Relaxed surfaces of Cs2Ba2HfNb2O10 (Fmm2)

Miller indices refer to the conventional cell with roughly a = 32.3 Å, b = 5.8 Å, c = 5.8 Å. A slab's termination, or an adsorbate's site, needn't be the most stable one. Unless it was free, the lattice is the bulk crystal's, which may come from another functional.

A (100) slab (2 Ba, 2 Cs, 1 Hf, 2 Nb and 10 O atoms), relaxed in r2SCAN:
17
Lattice="4.1455 0 0 -0.0131 4.1455 0 0 0 29.5647" pbc="T T F"
Cs 4.124 0.022 8.186
O 2.105 2.034 8.76
Nb 1.964 2.175 10.581
O 0.055 2.05 10.729
O 2.083 4.084 10.729
Ba 4.126 0.02 12.706
O 2.12 2.019 12.681
O 0.015 2.056 14.782
Hf 2.077 2.062 14.782
O 2.077 4.124 14.782
Ba 4.126 0.02 16.859
O 2.12 2.019 16.884
O 0.055 2.05 18.836
O 2.083 4.084 18.836
Nb 1.964 2.175 18.983
O 2.105 2.034 20.804
Cs 4.124 0.022 21.379

A (111) slab (12 Ba, 12 Cs, 6 Hf, 12 Nb and 60 O atoms), relaxed in r2SCAN with the first 36 atoms held:
102
Lattice="8.2911 0 0 -2.0662 16.1339 0 0 0 28.7135" pbc="T T F"
Cs 0.018 9.332 12.301
Cs 4.163 9.332 12.301
O 2.054 11.842 12.706
O 6.199 11.842 12.706
Ba 0.02 13.81 12.879
Ba 4.165 13.81 12.879
O 2.056 15.865 13.187
O 6.202 15.865 13.187
Ba 2.086 1.796 13.413
Ba 6.232 1.796 13.413
O -0.026 3.744 13.747
O 4.12 3.744 13.747
Cs 2.084 6.274 13.995
Cs 6.23 6.274 13.995
O 2.027 9.623 14.486
O 6.172 9.623 14.486
Nb 2.169 11.45 14.58
Nb 6.315 11.45 14.58
O -0.068 11.581 14.719
O 4.078 11.581 14.719
O 2.012 13.51 15.005
O 6.157 13.51 15.005
O -0.028 15.599 15.238
Hf 2.055 15.6 15.232
O 4.118 15.599 15.238
Hf 6.201 15.6 15.232
O -0.068 1.545 15.545
O 4.078 1.545 15.545
Nb 0.09 3.645 15.659
Nb 4.235 3.645 15.659
O 1.998 3.483 15.76
O 6.144 3.483 15.76
O -0.053 5.436 16.034
O 4.093 5.436 16.034
Cs 0.005 8.8 16.412
Cs 4.15 8.8 16.412
Cs 4.191 10.373 8.031
O 2.131 12.514 8.685
O 6.137 12.507 8.698
Ba 0.033 14.299 8.946
Ba 4.163 14.363 8.983
O -0.023 0.301 9.07
O 4.12 0.298 9.068
Ba 2.099 2.228 9.458
Ba 6.244 2.235 9.467
O -0.031 4.171 9.681
O 4.117 4.172 9.677
Cs 2.095 6.615 9.802
Cs 6.27 6.607 9.802
O 2.146 10.11 10.242
O 6.113 10.124 10.253
Nb 2.141 11.927 10.464
Nb 6.314 11.932 10.471
O -0.032 12.11 10.625
O 4.095 12.149 10.645
O 2.017 14.08 10.894
O 6.21 14.073 10.899
O 2.055 0.033 11.091
O 6.201 0.012 11.092
Hf 2.067 16.125 11.096
Hf 6.223 16.124 11.095
O -0.051 2.069 11.432
O 4.103 2.071 11.43
O 2.022 4.004 11.643
O 6.167 4.009 11.644
Nb 0.085 4.172 11.563
Nb 4.229 4.176 11.558
O -0.032 6.014 11.794
O 4.111 6.016 11.789
O 1.983 11.28 16.708
O 6.165 11.278 16.708
Ba 0.005 13.293 16.991
Ba 4.156 13.304 16.985
O 2.033 15.294 17.325
O 6.181 15.292 17.322
Ba 2.073 1.228 17.517
Ba 6.226 1.225 17.512
O -0.064 3.174 17.758
O 4.094 3.18 17.778
Cs 6.207 5.681 18.541
O 4.058 11.118 18.52
Cs 2.159 5.709 18.621
Nb 2.189 11.097 18.602
Nb 6.304 11.11 18.617
O -0.106 11.161 18.606
O 1.915 9.408 19.222
O 1.998 12.928 19.243
O 6.1 12.942 19.25
O 6.144 9.431 19.292
O -0.056 14.977 19.256
Hf 2.032 15.043 19.289
O 4.088 15 19.251
Hf 6.176 15.059 19.288
O 1.97 2.801 19.625
O 6.14 2.787 19.638
Nb 0.097 2.92 19.635
O -0.094 0.892 19.73
Nb 4.257 2.873 19.658
O 4.036 0.872 19.772
O -0.098 4.529 20.404
O 4.039 4.413 20.519
Cs -0.083 8.746 21.109

A (111) slab (6 Ba, 6 Cs, 3 Hf, 6 Nb and 30 O atoms), relaxed in r2SCAN with the first 17 atoms held:
51
Lattice="4.1455 0 0 -2.0662 16.1339 0 0 0 28.3087" pbc="T T F"
O 2.054 11.842 12.301
Ba 0.02 13.81 12.474
O 2.056 15.865 12.782
Ba 2.086 1.796 13.008
O -0.026 3.744 13.342
Cs 2.084 6.274 13.59
O 2.027 9.623 14.082
Nb 2.169 11.45 14.175
O -0.068 11.581 14.315
O 2.012 13.51 14.6
O -0.028 15.599 14.833
Hf 2.055 15.6 14.827
O -0.068 1.545 15.14
Nb 0.09 3.645 15.254
O 1.998 3.483 15.356
O -0.053 5.436 15.629
Cs 0.005 8.8 16.008
O 2.077 12.569 8.273
Ba 0.026 14.254 8.505
O -0.019 0.351 8.664
Ba 2.102 2.212 9.017
O -0.021 4.19 9.227
Cs 2.118 6.739 9.329
O 2.072 10.112 9.887
Nb 2.145 11.917 9.991
O -0.03 12.16 10.236
O 2.046 14.096 10.508
O 2.057 0.055 10.708
Hf 2.073 16.12 10.656
O -0.05 2.092 11.043
Nb 0.086 4.182 11.083
O 2.022 4.01 11.216
O -0.04 6.014 11.398
Cs 0.027 9.369 11.77
O 2.005 11.246 16.409
Ba 0.012 13.287 16.561
O 2.033 15.299 16.951
Ba 2.074 1.239 17.104
O -0.058 3.203 17.405
Cs 2.097 5.573 17.862
O -0.096 11.111 18.272
Nb 2.178 11.129 18.293
O 1.982 12.943 18.874
O -0.058 14.997 18.917
Hf 2.029 15.09 18.902
O 1.967 9.449 19.091
O -0.105 0.932 19.339
O 1.972 2.842 19.288
Nb 0.098 2.959 19.269
O -0.111 4.602 19.998
Cs -0.094 8.186 20.443

A (011) slab (10 Ba, 10 Cs, 5 Hf, 10 Nb and 50 O atoms), relaxed in r2SCAN with the first 17 atoms held:
85
Lattice="4.1455 0 0 0 32.0003 0 0 0 24.8348" pbc="T T F"
Nb 0.09 4.199 12.336
Nb 0.09 27.801 12.336
Hf 4.121 0 12.449
Cs 0.005 9.408 12.42
Ba 0.007 13.923 12.418
Ba 0.007 18.077 12.418
Cs 0.005 22.593 12.42
O 2.038 0 12.455
O 4.078 2.102 12.492
O 1.998 4.051 12.457
O 4.093 6.023 12.477
O 2.041 11.949 12.499
O 2.043 16 12.459
O 2.041 20.051 12.499
O 4.093 25.977 12.477
O 1.998 27.949 12.457
O 4.078 29.899 12.492
O 4.051 5.533 7.674
O 4.051 26.467 7.674
O 4.053 2.015 7.98
O 4.053 29.985 7.98
Cs 0.035 9.942 8.068
Cs 0.035 22.058 8.068
Hf 4.106 0 8.32
O 2.041 16 8.322
Nb 0.127 3.94 8.404
Nb 0.127 28.061 8.404
O 2.019 0 8.453
O 2.033 12.053 8.494
Ba 0.012 13.974 8.496
Ba 0.012 18.026 8.496
O 2.033 19.947 8.494
O 1.99 3.871 8.553
O 1.99 28.129 8.553
Cs 2.146 6.657 10.074
Cs 2.146 25.343 10.074
O 4.106 0 10.331
O 2.038 9.902 10.274
O 2.038 22.098 10.274
Ba 2.085 2.007 10.413
O 4.083 3.995 10.364
Nb 2.149 11.773 10.406
O 4.089 11.923 10.438
O 2.032 13.912 10.432
Hf 2.06 16 10.383
O 4.124 16 10.353
O 2.032 18.088 10.432
O 4.089 20.077 10.438
Nb 2.149 20.228 10.406
O 4.083 28.006 10.364
Ba 2.085 29.993 10.413
O 4.083 4.026 14.414
O 4.083 27.974 14.414
O 4.102 0 14.518
Ba 2.074 2.049 14.515
O 4.09 11.933 14.523
O 2.027 13.914 14.502
O 4.123 16 14.546
O 2.027 18.086 14.502
O 4.09 20.067 14.523
Ba 2.074 29.952 14.515
O 2.036 9.904 14.645
Nb 2.158 11.775 14.577
Hf 2.06 16 14.552
Nb 2.158 20.225 14.577
O 2.036 22.097 14.645
Cs 2.1 6.683 14.771
Cs 2.1 25.317 14.771
O 1.976 3.939 16.316
Nb 0.102 4.035 16.332
Nb 0.102 27.965 16.332
O 1.976 28.062 16.316
Ba 0.018 13.975 16.431
Ba 0.018 18.026 16.431
O 2.01 0 16.466
Hf 4.099 0 16.517
O 2.033 12.049 16.474
O 2.033 19.951 16.474
O 2.039 16 16.601
O 4.045 2.052 16.689
O 4.045 29.948 16.689
Cs 0.043 9.857 16.849
Cs 0.043 22.143 16.849
O 4.034 5.695 16.946
O 4.034 26.306 16.946
